Relaxed point defects in K8Bi7SbO24 (R3)

Each is one defect in a periodic cell, named by the atoms that it adds and removes. Nearby atoms may have rearranged, and its site needn't be the most stable one. Unless it was free, the lattice is the bulk crystal's, which may come from another functional.

One interstitial Bi atom (Bi15K16O48Sb2, charge +5), loosely relaxed in r2SCAN:
81
Lattice="-5.6564 -9.7973 0 -11.3129 0 0 0 -6.5315 -12.182" pbc="T T T"
K -5.653 -9.801 -11.773
K -14.084 -14.758 -11.713
K -8.459 -14.619 -11.714
K -11.394 -9.818 -11.716
O -6.212 -14.641 -10.391
O -6.727 -11.743 -10.356
O -3.427 -9.754 -10.362
O -12.489 -7.857 -10.395
O -6.807 -7.901 -10.357
O -9.575 -6.893 -10.394
O -15.242 -12.839 -10.297
O -9.148 -9.773 -10.302
O -3.888 -6.79 -10.303
O -11.842 -14.605 -10.142
O -9.71 -12.759 -10.139
O -12.379 -11.836 -10.141
Bi -14.221 -11.405 -9.195
Bi -8.423 -11.374 -9.195
Bi -5.637 -6.62 -9.196
Bi -11.313 -6.531 -9.25
Sb -11.311 -13.066 -9.065
Bi -5.687 -13.081 -9.051
Bi -2.788 -8.186 -9.056
Bi -8.486 -8.125 -9.053
O -7.448 -12.674 -7.893
O -4.496 -11.791 -7.862
O -13.568 -9.913 -7.898
O -7.979 -9.803 -7.86
O -4.501 -7.799 -7.866
O -10.107 -7.629 -7.857
O -12.874 -7.017 -7.862
O -7.251 -6.804 -7.895
O -10.959 -4.936 -7.858
O -12.835 -12.84 -7.68
O -10.357 -11.86 -7.677
O -5.092 -4.701 -7.678
K -5.661 -9.796 -6.564
K -11.307 -9.516 -6.636
K -8.728 -5.048 -6.637
K -2.58 -5.033 -6.636
Bi -11.312 -13.065 -6.14
K -14.337 -11.334 -5.596
K -8.305 -11.311 -5.591
K -5.636 -6.751 -5.593
K -11.315 -6.535 -5.557
O -11.775 -11.548 -4.67
O -6.737 -4.429 -4.673
O -4.11 -3.625 -4.669
O -9.649 -9.469 -4.292
O -12.49 -8.569 -4.335
O -8.966 -6.535 -4.336
O -3.369 -6.507 -4.293
O -12.484 -4.5 -4.337
O -9.602 -3.625 -4.294
O -6.189 -11.274 -4.199
O -15.421 -9.527 -4.193
O -6.667 -8.599 -4.199
Bi -5.656 -3.269 -3.153
Bi -14.208 -8.231 -3.109
Bi -8.395 -8.19 -3.112
Bi -11.336 -3.177 -3.114
Bi -11.285 -9.642 -2.996
Bi -8.632 -4.955 -3
Bi -2.706 -5 -2.999
Sb -5.655 -9.798 -2.919
O -4.525 -4.577 -2.021
O -7.356 -3.59 -2.023
O -5.09 -1.634 -2.02
O -13.033 -9.534 -1.859
O -7.844 -6.521 -1.865
O -1.743 -3.532 -1.868
O -7.296 -9.476 -1.827
O -4.559 -8.537 -1.826
O -10.107 -8.389 -1.831
O -13.53 -6.645 -1.827
O -10.307 -4.561 -1.833
O -10.773 -1.583 -1.827
K -5.58 -6.553 -0.465
K -8.538 -1.689 -0.469
K -2.849 -1.558 -0.469
K -11.314 -6.532 -0.396

One interstitial Bi atom (Bi15K16O48Sb2, charge +3), loosely relaxed in r2SCAN:
81
Lattice="-5.6564 -9.7973 0 -11.3129 0 0 0 -6.5315 -12.182" pbc="T T T"
K -13.941 -14.634 -11.656
K -8.702 -14.702 -11.608
K -11.418 -9.79 -11.643
K -5.564 -9.416 -11.396
O -6.792 -11.744 -10.698
O -4.052 -12.664 -10.553
O -11.73 -14.498 -10.35
O -9.714 -12.68 -10.4
O -12.31 -11.821 -10.382
O -3.215 -9.737 -10.449
O -9.099 -9.554 -10.426
O -6.937 -7.559 -10.391
O -3.988 -6.966 -10.391
O -6.347 -14.606 -10.325
O -12.45 -7.745 -10.287
O -9.634 -6.642 -10.215
Bi -8.57 -11.283 -9.361
Bi -14.068 -11.436 -9.304
Bi -5.668 -12.967 -9.19
Bi -5.638 -6.397 -9.174
Sb -11.268 -12.994 -9.103
Bi -2.836 -8.159 -9.035
Bi -8.497 -7.993 -9.024
Bi -11.372 -6.432 -9.01
O -7.4 -12.523 -8.113
O -10.236 -11.656 -8.057
O -4.473 -11.665 -8.059
O -12.958 -12.774 -8.048
O -7.899 -9.751 -8.027
O -5 -4.734 -7.976
O -13.561 -9.852 -7.937
O -4.587 -7.775 -7.914
O -10.198 -7.722 -7.792
O -1.743 -6.814 -7.803
O -7.287 -6.714 -7.85
O -10.851 -4.757 -7.849
K -5.674 -9.785 -6.671
K -11.327 -9.786 -6.559
K -2.751 -4.715 -6.589
K -8.518 -4.796 -6.55
K -8.488 -11.359 -5.725
K -14.161 -11.344 -5.697
K -11.352 -6.54 -5.554
K -5.611 -6.492 -5.645
O -6.811 -8.517 -4.352
O -6.207 -11.277 -4.331
O -4.088 -9.409 -4.348
O -12.478 -8.518 -4.259
O -3.331 -6.36 -4.294
O -9.75 -9.586 -4.23
O -12.353 -4.511 -4.244
O -9.446 -3.534 -4.19
O -12.024 -11.447 -4.134
O -9.13 -6.519 -4.112
O -6.776 -4.639 -4.086
O -3.83 -3.47 -4.082
Sb -5.682 -9.707 -3.206
Bi -14.234 -8.097 -3.161
Bi -8.525 -8.287 -3.136
Bi -11.233 -3.112 -3.137
Bi -5.608 -3.255 -3.021
Bi -11.437 -9.782 -2.913
Bi -8.501 -4.936 -2.894
Bi -2.683 -4.856 -2.938
O -4.793 -8.244 -2.086
O -7.308 -9.604 -2.008
O -10.616 -1.39 -2.028
O -13.221 -9.43 -1.817
O -10.154 -8.512 -1.774
O -13.544 -6.567 -1.819
O -1.561 -3.475 -1.794
O -7.813 -6.66 -1.741
O -4.499 -4.613 -1.712
O -10.119 -4.357 -1.715
O -5.287 -1.668 -1.669
O -7.056 -4.072 -1.459
Bi -6.009 -5.905 -0.609
K -8.348 -1.838 -0.574
K -11.275 -6.435 -0.498
K -2.921 -1.617 -0.516
K -5.574 -9.655 -0.032

One interstitial Bi atom (Bi15K16O48Sb2, charge +2, atomic moments summing to 0.8 μB), loosely relaxed in r2SCAN:
81
Lattice="-5.6564 -9.7973 0 -11.3129 0 0 0 -6.5315 -12.182" pbc="T T T"
K -13.946 -14.62 -11.686
K -11.427 -9.789 -11.656
K -8.687 -14.695 -11.629
K -5.557 -9.449 -11.423
O -6.799 -11.755 -10.672
O -15.356 -12.672 -10.532
O -9.718 -12.692 -10.393
O -12.312 -11.818 -10.377
O -3.212 -9.734 -10.443
O -9.11 -9.556 -10.42
O -6.919 -7.59 -10.389
O -3.974 -6.951 -10.389
O -6.351 -14.613 -10.306
O -11.75 -14.501 -10.345
O -12.435 -7.746 -10.277
O -9.619 -6.632 -10.206
Bi -8.565 -11.29 -9.358
Bi -14.072 -11.439 -9.293
Bi -5.67 -12.964 -9.182
Bi -5.637 -6.403 -9.18
Sb -11.273 -12.995 -9.103
Bi -2.83 -8.156 -9.037
Bi -8.49 -8.001 -9.028
Bi -11.359 -6.426 -9.001
O -7.404 -12.532 -8.094
O -10.241 -11.654 -8.059
O -4.483 -11.647 -8.053
O -12.957 -12.777 -8.038
O -7.896 -9.754 -8.025
O -4.994 -4.738 -7.985
O -13.553 -9.85 -7.936
O -4.582 -7.776 -7.917
O -7.285 -6.714 -7.854
O -10.194 -7.728 -7.791
O -1.737 -6.812 -7.801
O -10.833 -4.752 -7.841
K -5.68 -9.773 -6.652
K -2.758 -4.719 -6.564
K -11.327 -9.787 -6.533
K -8.51 -4.802 -6.521
K -8.485 -11.362 -5.706
K -14.17 -11.335 -5.677
K -5.608 -6.493 -5.628
K -11.358 -6.532 -5.537
O -6.802 -8.515 -4.358
O -6.213 -11.255 -4.334
O -4.095 -9.395 -4.347
O -12.483 -8.509 -4.259
O -3.327 -6.361 -4.302
O -12.026 -11.423 -4.152
O -9.754 -9.597 -4.228
O -12.358 -4.499 -4.25
O -9.473 -3.524 -4.21
O -9.145 -6.539 -4.118
O -6.785 -4.647 -4.106
O -3.815 -3.474 -4.095
Sb -5.686 -9.695 -3.203
Bi -14.233 -8.086 -3.162
Bi -8.528 -8.297 -3.14
Bi -11.237 -3.094 -3.14
Bi -5.612 -3.257 -3.05
Bi -11.447 -9.783 -2.906
Bi -8.516 -4.937 -2.905
Bi -2.677 -4.852 -2.938
O -4.807 -8.215 -2.09
O -7.302 -9.616 -2.003
O -10.598 -1.36 -2.031
O -13.249 -9.428 -1.815
O -10.153 -8.526 -1.761
O -13.525 -6.568 -1.82
O -1.564 -3.457 -1.793
O -7.812 -6.687 -1.745
O -4.488 -4.631 -1.721
O -10.135 -4.324 -1.71
O -5.317 -1.674 -1.666
O -7.038 -4.104 -1.449
Bi -6.004 -5.926 -0.664
K -8.335 -1.867 -0.604
K -11.257 -6.428 -0.518
K -2.945 -1.611 -0.545
K -5.562 -9.646 -0.032

One interstitial Sb atom (Bi14K16O48Sb3, charge +5), loosely relaxed in r2SCAN:
81
Lattice="-5.6564 -9.7973 0 -11.3129 0 0 0 -6.5315 -12.182" pbc="T T T"
K -5.654 -9.798 -11.821
K -14.082 -14.773 -11.693
K -8.447 -14.609 -11.693
K -11.408 -9.811 -11.696
O -6.178 -14.631 -10.416
O -6.712 -11.749 -10.37
O -3.43 -9.737 -10.378
O -6.821 -7.911 -10.371
O -12.514 -7.831 -10.418
O -9.584 -6.925 -10.417
O -15.214 -12.811 -10.312
O -9.14 -9.811 -10.315
O -3.924 -6.779 -10.315
O -11.872 -14.588 -10.062
O -9.711 -12.794 -10.058
O -12.347 -11.819 -10.063
Bi -11.313 -6.528 -9.271
Bi -14.216 -11.37 -9.196
Bi -8.395 -11.394 -9.193
Bi -5.67 -6.634 -9.195
Bi -5.654 -13.08 -9.067
Bi -8.504 -8.154 -9.068
Bi -2.805 -8.157 -9.072
Sb -11.312 -13.067 -8.97
O -7.401 -12.678 -7.892
O -4.481 -11.781 -7.867
O -13.582 -9.871 -7.901
O -7.979 -9.818 -7.862
O -4.516 -7.793 -7.869
O -10.142 -7.671 -7.889
O -1.581 -6.966 -7.895
O -7.281 -6.84 -7.896
O -10.907 -4.942 -7.889
O -12.785 -12.8 -7.55
O -10.345 -11.927 -7.544
O -5.151 -4.679 -7.547
K -11.311 -9.552 -6.634
K -8.696 -5.036 -6.633
K -2.603 -5.011 -6.634
K -5.663 -9.799 -6.534
Sb -11.314 -13.069 -6.156
K -14.307 -11.361 -5.6
K -8.342 -11.319 -5.592
K -5.628 -6.717 -5.597
K -11.315 -6.538 -5.584
O -11.716 -11.588 -4.833
O -6.733 -4.362 -4.833
O -4.172 -3.658 -4.833
O -9.628 -9.434 -4.285
O -12.481 -8.583 -4.326
O -8.963 -6.518 -4.324
O -3.354 -6.542 -4.282
O -12.499 -4.506 -4.324
O -9.641 -3.62 -4.284
O -6.242 -11.261 -4.16
O -15.407 -9.581 -4.158
O -6.63 -8.561 -4.163
Bi -5.658 -3.269 -3.275
Bi -14.202 -8.263 -3.094
Bi -8.374 -8.17 -3.098
Bi -11.365 -3.17 -3.097
Bi -11.256 -9.621 -2.983
Bi -2.701 -5.035 -2.984
Bi -8.663 -4.939 -2.986
Sb -5.655 -9.796 -2.893
O -4.554 -4.58 -2.111
O -7.345 -3.562 -2.111
O -5.071 -1.658 -2.112
O -13.004 -9.538 -1.841
O -7.29 -9.452 -1.8
O -4.543 -8.552 -1.798
O -10.089 -8.376 -1.809
O -13.527 -6.668 -1.806
O -7.855 -6.494 -1.848
O -10.325 -4.552 -1.81
O -1.761 -3.557 -1.847
O -10.795 -1.589 -1.802
K -5.564 -6.537 -0.485
K -8.535 -1.708 -0.488
K -2.868 -1.549 -0.488
K -11.314 -6.533 -0.342

One interstitial Sb atom (Bi14K16O48Sb3, charge +3), loosely relaxed in r2SCAN:
81
Lattice="-5.6564 -9.7973 0 -11.3129 0 0 0 -6.5315 -12.182" pbc="T T T"
K -13.959 -14.629 -11.684
K -8.674 -14.69 -11.603
K -11.434 -9.763 -11.646
K -5.544 -9.401 -11.379
O -6.801 -11.767 -10.809
O -15.292 -12.691 -10.495
O -9.714 -12.687 -10.403
O -3.203 -9.729 -10.43
O -9.106 -9.545 -10.442
O -6.933 -7.545 -10.398
O -3.988 -6.947 -10.388
O -6.37 -14.616 -10.277
O -11.759 -14.477 -10.33
O -12.288 -11.788 -10.348
O -12.454 -7.723 -10.286
O -9.638 -6.64 -10.219
Bi -8.561 -11.276 -9.393
Bi -14.051 -11.424 -9.271
Bi -5.63 -12.974 -9.208
Bi -5.639 -6.381 -9.175
Sb -11.258 -12.981 -9.087
Bi -2.833 -8.141 -9.028
Bi -8.493 -7.987 -9.036
Bi -11.366 -6.433 -8.996
O -7.371 -12.507 -8.164
O -10.199 -11.648 -8.058
O -4.48 -11.646 -8.052
O -7.872 -9.747 -8.063
O -12.926 -12.743 -8.004
O -4.989 -4.726 -7.97
O -13.564 -9.831 -7.917
O -4.587 -7.756 -7.913
O -7.287 -6.708 -7.854
O -10.186 -7.729 -7.789
O -1.728 -6.823 -7.78
O -10.831 -4.753 -7.841
K -5.669 -9.771 -6.673
K -11.325 -9.79 -6.561
K -8.511 -4.793 -6.554
K -2.729 -4.705 -6.607
K -14.153 -11.378 -5.704
K -8.487 -11.37 -5.748
K -5.62 -6.468 -5.639
K -11.345 -6.536 -5.548
O -15.388 -9.46 -4.378
O -6.795 -8.523 -4.36
O -6.229 -11.291 -4.33
O -12.457 -8.534 -4.273
O -3.33 -6.391 -4.321
O -9.73 -9.603 -4.224
O -12.381 -4.532 -4.232
O -9.493 -3.545 -4.187
O -12.02 -11.447 -4.127
O -9.124 -6.535 -4.09
O -6.817 -4.617 -4.063
O -3.838 -3.497 -4.09
Sb -5.667 -9.728 -3.22
Bi -14.225 -8.128 -3.194
Bi -8.501 -8.305 -3.139
Bi -11.283 -3.127 -3.125
Bi -5.603 -3.256 -3.028
Bi -11.418 -9.782 -2.911
Bi -8.543 -4.925 -2.891
Bi -2.717 -4.9 -2.938
O -4.754 -8.3 -2.124
O -7.294 -9.606 -2.01
O -10.65 -1.416 -2.015
O -13.2 -9.445 -1.83
O -10.127 -8.508 -1.773
O -13.53 -6.602 -1.842
O -1.614 -3.502 -1.786
O -7.773 -6.609 -1.714
O -4.598 -4.698 -1.742
O -10.154 -4.369 -1.704
O -5.266 -1.682 -1.67
O -7.078 -4.092 -1.398
Sb -6.162 -5.79 -0.634
K -8.363 -1.82 -0.567
K -11.294 -6.446 -0.475
K -2.901 -1.596 -0.496
K -5.572 -9.563 -0.035

One interstitial Sb atom (Bi14K16O48Sb3, charge +4, atomic moments summing to 0.8 μB), loosely relaxed in r2SCAN:
81
Lattice="-5.6564 -9.7973 0 -11.3129 0 0 0 -6.5315 -12.182" pbc="T T T"
K -5.653 -9.8 -11.801
K -14.091 -14.762 -11.709
K -8.452 -14.625 -11.708
K -11.394 -9.809 -11.711
O -6.197 -14.633 -10.402
O -3.429 -9.756 -10.351
O -12.504 -7.85 -10.403
O -9.575 -6.909 -10.403
O -15.223 -12.821 -10.294
O -6.725 -11.741 -10.344
O -9.141 -9.797 -10.297
O -6.805 -7.903 -10.345
O -3.911 -6.785 -10.296
O -11.877 -14.591 -10.102
O -9.704 -12.799 -10.097
O -12.345 -11.812 -10.101
Bi -11.313 -6.53 -9.264
Bi -14.199 -11.395 -9.168
Bi -8.421 -11.396 -9.167
Bi -5.657 -6.61 -9.168
Bi -5.664 -13.077 -9.054
Bi -2.803 -8.171 -9.057
Bi -8.493 -8.146 -9.055
Sb -11.31 -13.068 -9.019
O -7.406 -12.682 -7.873
O -13.575 -9.877 -7.881
O -10.137 -7.664 -7.88
O -12.889 -6.976 -7.885
O -7.28 -6.831 -7.877
O -10.916 -4.944 -7.88
O -4.482 -11.791 -7.846
O -7.981 -9.813 -7.843
O -4.51 -7.793 -7.848
O -12.79 -12.794 -7.607
O -10.336 -11.926 -7.604
O -5.155 -4.688 -7.605
K -11.296 -9.546 -6.628
K -8.708 -5.024 -6.629
K -2.608 -5.026 -6.63
K -5.662 -9.8 -6.519
Sb -11.313 -13.068 -6.174
K -14.292 -11.37 -5.578
K -8.358 -11.327 -5.572
K -5.632 -6.699 -5.577
K -11.314 -6.536 -5.56
O -11.687 -11.578 -4.867
O -6.755 -4.339 -4.866
O -4.179 -3.687 -4.865
O -9.621 -9.411 -4.298
O -12.484 -8.589 -4.332
O -3.341 -6.56 -4.298
O -8.951 -6.518 -4.333
O -12.506 -4.498 -4.333
O -9.669 -3.626 -4.303
O -6.254 -11.254 -4.157
O -15.407 -9.591 -4.154
O -6.621 -8.554 -4.158
Bi -5.655 -3.266 -3.262
Bi -14.199 -8.261 -3.098
Bi -8.374 -8.165 -3.099
Bi -11.369 -3.171 -3.102
Bi -11.255 -9.624 -2.985
Bi -2.708 -5.035 -2.989
Bi -8.66 -4.934 -2.99
Sb -5.657 -9.796 -2.892
O -4.555 -4.605 -2.101
O -7.363 -3.548 -2.103
O -5.048 -1.643 -2.1
O -13.018 -9.531 -1.839
O -7.295 -9.467 -1.806
O -4.554 -8.539 -1.807
O -10.091 -8.373 -1.812
O -13.522 -6.669 -1.812
O -7.863 -6.508 -1.84
O -10.327 -4.548 -1.815
O -1.749 -3.553 -1.845
O -10.781 -1.584 -1.808
K -5.578 -6.538 -0.483
K -8.531 -1.7 -0.485
K -2.86 -1.561 -0.484
K -11.311 -6.529 -0.376

One interstitial Sb atom (Bi14K16O48Sb3, charge +2, atomic moments summing to 0.8 μB), loosely relaxed in r2SCAN:
81
Lattice="-5.6564 -9.7973 0 -11.3129 0 0 0 -6.5315 -12.182" pbc="T T T"
K -13.972 -14.604 -11.71
K -11.446 -9.766 -11.658
K -8.65 -14.676 -11.624
K -5.536 -9.437 -11.404
O -6.817 -11.778 -10.765
O -15.297 -12.685 -10.484
O -9.728 -12.698 -10.4
O -12.3 -11.792 -10.35
O -3.198 -9.723 -10.431
O -9.121 -9.542 -10.432
O -6.912 -7.583 -10.393
O -3.968 -6.928 -10.385
O -6.366 -14.623 -10.266
O -11.785 -14.485 -10.325
O -12.433 -7.727 -10.271
O -9.617 -6.626 -10.204
Bi -8.562 -11.284 -9.39
Bi -14.059 -11.42 -9.263
Bi -5.643 -12.967 -9.199
Bi -5.637 -6.39 -9.182
Sb -11.268 -12.982 -9.091
Bi -2.825 -8.142 -9.03
Bi -8.486 -7.995 -9.035
Bi -11.349 -6.423 -8.984
O -7.383 -12.521 -8.137
O -10.212 -11.648 -8.061
O -4.493 -11.626 -8.051
O -7.876 -9.751 -8.052
O -12.933 -12.747 -8.001
O -4.987 -4.729 -7.982
O -13.555 -9.829 -7.914
O -4.58 -7.759 -7.917
O -7.282 -6.71 -7.856
O -10.179 -7.729 -7.783
O -1.723 -6.818 -7.781
O -10.815 -4.742 -7.834
K -5.675 -9.759 -6.656
K -2.741 -4.714 -6.582
K -11.322 -9.789 -6.536
K -8.504 -4.802 -6.531
K -14.159 -11.379 -5.686
K -8.49 -11.376 -5.734
K -5.621 -6.468 -5.625
K -11.346 -6.523 -5.532
O -15.384 -9.457 -4.375
O -6.774 -8.52 -4.358
O -6.24 -11.271 -4.333
O -12.451 -8.517 -4.267
O -3.331 -6.396 -4.321
O -12.011 -11.414 -4.152
O -9.725 -9.612 -4.22
O -12.394 -4.521 -4.241
O -9.535 -3.539 -4.216
O -9.133 -6.556 -4.101
O -6.825 -4.61 -4.09
O -3.829 -3.502 -4.103
Sb -5.66 -9.724 -3.214
Bi -14.22 -8.127 -3.192
Bi -8.498 -8.309 -3.141
Bi -5.611 -3.251 -3.055
Bi -11.294 -3.111 -3.129
Bi -11.418 -9.782 -2.903
Bi -8.56 -4.923 -2.906
Bi -2.715 -4.894 -2.938
O -4.755 -8.286 -2.121
O -7.281 -9.615 -2.007
O -10.631 -1.397 -2.015
O -13.216 -9.444 -1.824
O -10.12 -8.523 -1.756
O -13.516 -6.601 -1.846
O -4.591 -4.719 -1.759
O -1.628 -3.484 -1.786
O -7.755 -6.637 -1.724
O -10.181 -4.338 -1.703
O -5.293 -1.688 -1.664
O -7.058 -4.116 -1.387
Sb -6.144 -5.81 -0.68
K -8.347 -1.852 -0.595
K -11.277 -6.444 -0.496
K -2.924 -1.58 -0.525
K -5.555 -9.569 -0.031

O in place of one K atom (Bi14K15O49Sb2, charge +1), loosely relaxed in r2SCAN:
80
Lattice="-5.6564 -9.7973 0 -11.3129 0 0 0 -6.5315 -12.182" pbc="T T T"
K -14.269 -14.744 -11.65
K -8.362 -14.688 -11.677
K -11.272 -9.71 -11.674
K -5.697 -9.85 -11.58
O -8.948 -9.858 -10.468
O -6.048 -14.674 -10.422
O -15.282 -12.662 -10.402
O -6.803 -11.927 -10.439
O -3.399 -9.669 -10.353
O -12.488 -7.794 -10.386
O -6.768 -7.807 -10.404
O -9.558 -7.025 -10.448
O -3.948 -6.772 -10.367
O -12.049 -14.529 -10.278
O -9.792 -12.893 -10.348
O -12.337 -11.715 -10.315
Bi -8.529 -11.565 -9.28
Bi -14.132 -11.351 -9.223
Bi -11.215 -6.544 -9.234
Bi -5.676 -6.427 -9.19
Bi -5.612 -13.078 -9.062
Sb -11.39 -13.014 -9.098
Bi -8.424 -8.266 -9.12
Bi -2.809 -8.052 -9.053
O -7.434 -12.893 -7.98
O -13.007 -12.66 -7.958
O -10.25 -11.761 -8.024
O -4.559 -11.616 -7.963
O -7.87 -9.966 -7.999
O -10.168 -7.91 -7.963
O -10.508 -4.939 -7.971
O -13.606 -9.755 -7.894
O -7.28 -6.985 -7.906
O -1.564 -6.754 -7.914
O -5.229 -4.748 -7.949
O -4.441 -7.561 -7.848
K -11.339 -9.851 -6.623
K -5.677 -9.409 -6.601
K -3.085 -5.035 -6.568
K -8.07 -4.997 -6.539
K -8.359 -11.393 -5.784
K -14.294 -11.454 -5.736
K -11.207 -6.49 -5.734
O -5.191 -5.792 -4.806
O -12.022 -11.38 -4.265
O -6.198 -11.404 -4.26
O -9.741 -9.545 -4.323
O -12.591 -8.403 -4.304
O -8.971 -6.598 -4.299
O -9.46 -3.755 -4.265
O -15.419 -9.611 -4.233
O -6.686 -8.647 -4.227
O -12.455 -4.661 -4.214
O -3.768 -3.356 -4.178
O -4.076 -6.251 -3.981
O -6.16 -5.104 -4.022
Bi -8.446 -8.33 -3.161
Bi -14.329 -8.251 -3.109
Bi -11.224 -3.266 -3.135
Bi -5.554 -3.138 -3.104
Sb -5.705 -9.896 -3.003
Bi -11.415 -9.706 -3.007
Bi -8.566 -5.11 -2.889
Bi -2.786 -4.708 -2.882
O -13.727 -6.571 -1.982
O -7.302 -3.698 -2.047
O -7.366 -9.699 -1.922
O -4.694 -8.576 -1.877
O -10.173 -8.413 -1.9
O -10.622 -1.615 -1.94
O -13.134 -9.392 -1.82
O -7.873 -6.735 -1.806
O -10.243 -4.628 -1.789
O -1.532 -3.496 -1.761
O -5.242 -1.547 -1.778
O -4.429 -4.261 -1.67
K -5.552 -6.446 -0.531
K -8.376 -1.708 -0.507
K -11.453 -6.589 -0.408
K -2.951 -1.655 -0.405

O in place of one K atom (Bi14K15O49Sb2, charge +3), loosely relaxed in r2SCAN:
80
Lattice="-5.6564 -9.7973 0 -11.3129 0 0 0 -6.5315 -12.182" pbc="T T T"
K -11.339 -9.892 -11.78
K -5.697 -9.749 -11.8
K -14.115 -14.703 -11.734
K -8.399 -14.68 -11.662
O -11.883 -14.558 -10.376
O -15.397 -12.772 -10.357
O -6.909 -11.72 -10.426
O -3.477 -9.877 -10.369
O -12.531 -7.994 -10.431
O -6.807 -7.801 -10.429
O -9.603 -6.863 -10.381
O -3.897 -6.907 -10.425
O -9.738 -12.811 -10.32
O -12.344 -11.837 -10.35
O -9.172 -9.68 -10.337
O -6.215 -14.689 -9.823
Bi -5.62 -6.453 -9.286
Bi -14.085 -11.518 -9.23
Bi -8.671 -11.382 -9.215
Bi -11.337 -6.812 -9.246
Sb -11.336 -13.082 -9.112
Bi -5.774 -12.799 -9.089
Bi -2.918 -8.267 -9.101
Bi -8.39 -8.133 -9.073
O -13.016 -12.909 -8.043
O -10.374 -11.717 -7.997
O -7.259 -6.767 -7.959
O -5.042 -4.821 -8.033
O -7.473 -12.661 -7.902
O -13.583 -9.912 -7.933
O -7.915 -9.845 -7.934
O -4.587 -7.79 -7.941
O -1.632 -7.012 -7.927
O -15.749 -11.887 -7.811
O -10.052 -7.639 -7.837
K -2.875 -5.025 -6.678
O -11.364 -5.215 -6.59
K -8.607 -5.008 -6.596
K -5.636 -9.797 -6.51
K -11.309 -9.493 -6.502
K -13.989 -11.445 -5.681
K -8.596 -11.441 -5.65
K -5.681 -6.475 -5.693
O -11.485 -5.714 -5.414
O -12.175 -4.972 -4.585
O -11.759 -11.32 -4.353
O -6.836 -4.533 -4.353
O -9.593 -3.558 -4.351
O -3.385 -6.572 -4.311
O -9.07 -6.454 -4.268
O -3.878 -3.73 -4.305
O -6.311 -11.251 -4.181
O -15.351 -9.655 -4.182
O -9.549 -9.486 -4.248
O -12.356 -8.455 -4.246
O -6.61 -8.464 -4.207
Bi -5.669 -3.208 -3.2
Bi -14.121 -8.275 -3.145
Bi -8.416 -8.139 -3.122
Bi -11.169 -3.049 -3.104
Bi -11.233 -9.759 -2.962
Sb -5.65 -9.708 -2.966
Bi -8.461 -4.873 -3.002
Bi -3.026 -5.05 -2.914
O -1.644 -3.659 -2.186
O -4.532 -8.463 -1.896
O -7.361 -3.454 -1.921
O -5.018 -1.688 -1.874
O -12.999 -9.489 -1.814
O -7.25 -9.409 -1.839
O -10.047 -8.485 -1.779
O -13.606 -6.624 -1.801
O -7.884 -6.518 -1.825
O -4.69 -4.571 -1.821
O -10.199 -4.435 -1.843
O -10.768 -1.479 -1.814
K -2.747 -1.642 -0.591
K -5.655 -6.583 -0.467
K -11.262 -6.548 -0.526
K -8.517 -1.615 -0.457

O in place of one K atom (Bi14K15O49Sb2, charge -1), loosely relaxed in r2SCAN:
80
Lattice="-5.6564 -9.7973 0 -11.3129 0 0 0 -6.5315 -12.182" pbc="T T T"
K -14.228 -14.724 -11.717
K -8.412 -14.682 -11.745
K -5.675 -9.856 -11.695
K -11.296 -9.778 -11.735
O -6.16 -14.665 -10.376
O -12.018 -14.548 -10.364
O -9.779 -12.855 -10.371
O -15.316 -12.728 -10.358
O -6.804 -11.856 -10.38
O -9.021 -9.839 -10.425
O -3.41 -9.722 -10.372
O -6.793 -7.857 -10.435
O -12.472 -7.849 -10.384
O -9.574 -6.962 -10.417
O -3.939 -6.818 -10.424
O -12.366 -11.744 -10.341
Bi -5.683 -6.458 -9.264
Sb -11.392 -13.04 -9.154
Bi -8.557 -11.542 -9.241
Bi -14.149 -11.397 -9.217
Bi -11.266 -6.542 -9.226
Bi -8.449 -8.246 -9.117
Bi -2.829 -8.105 -9.087
Bi -5.664 -13.068 -9.026
O -5.164 -4.781 -8.077
O -13.018 -12.748 -8.01
O -10.31 -11.764 -8.045
O -7.923 -9.942 -7.952
O -10.193 -7.881 -7.952
O -7.301 -6.935 -7.964
O -7.487 -12.888 -7.95
O -4.557 -11.636 -7.924
O -13.568 -9.795 -7.919
O -4.505 -7.661 -7.934
O -1.636 -6.777 -7.937
O -10.611 -4.943 -7.945
K -11.283 -9.83 -6.551
K -8.3 -5.038 -6.59
K -5.685 -9.416 -6.492
K -3.319 -5.221 -6.433
K -14.164 -11.46 -5.673
K -8.383 -11.531 -5.701
K -11.317 -6.476 -5.676
O -6.105 -5.557 -5.092
O -6.764 -4.511 -4.472
O -9.577 -9.568 -4.282
O -12.405 -8.473 -4.26
O -9.074 -6.574 -4.264
O -9.575 -3.624 -4.285
O -11.891 -11.358 -4.243
O -6.239 -11.314 -4.2
O -6.574 -8.553 -4.172
O -3.405 -6.536 -4.193
O -12.443 -4.626 -4.238
O -3.791 -3.554 -4.183
O -15.312 -9.659 -4.146
Bi -8.375 -8.23 -3.156
Bi -14.177 -8.218 -3.093
Bi -11.303 -3.24 -3.126
Bi -5.55 -3.208 -3.069
Sb -5.624 -9.836 -2.956
Bi -11.277 -9.747 -2.977
Bi -8.509 -4.965 -2.951
Bi -2.781 -4.943 -2.913
O -7.279 -9.566 -1.866
O -7.288 -3.583 -1.87
O -10.713 -1.612 -1.862
O -13.011 -9.447 -1.793
O -4.563 -8.575 -1.829
O -10.068 -8.459 -1.841
O -7.844 -6.638 -1.82
O -10.214 -4.558 -1.805
O -1.614 -3.587 -1.776
O -5.054 -1.614 -1.784
O -13.607 -6.629 -1.739
O -4.498 -4.537 -1.745
K -11.318 -6.569 -0.477
K -5.594 -6.562 -0.485
K -8.463 -1.653 -0.511
K -2.806 -1.638 -0.462
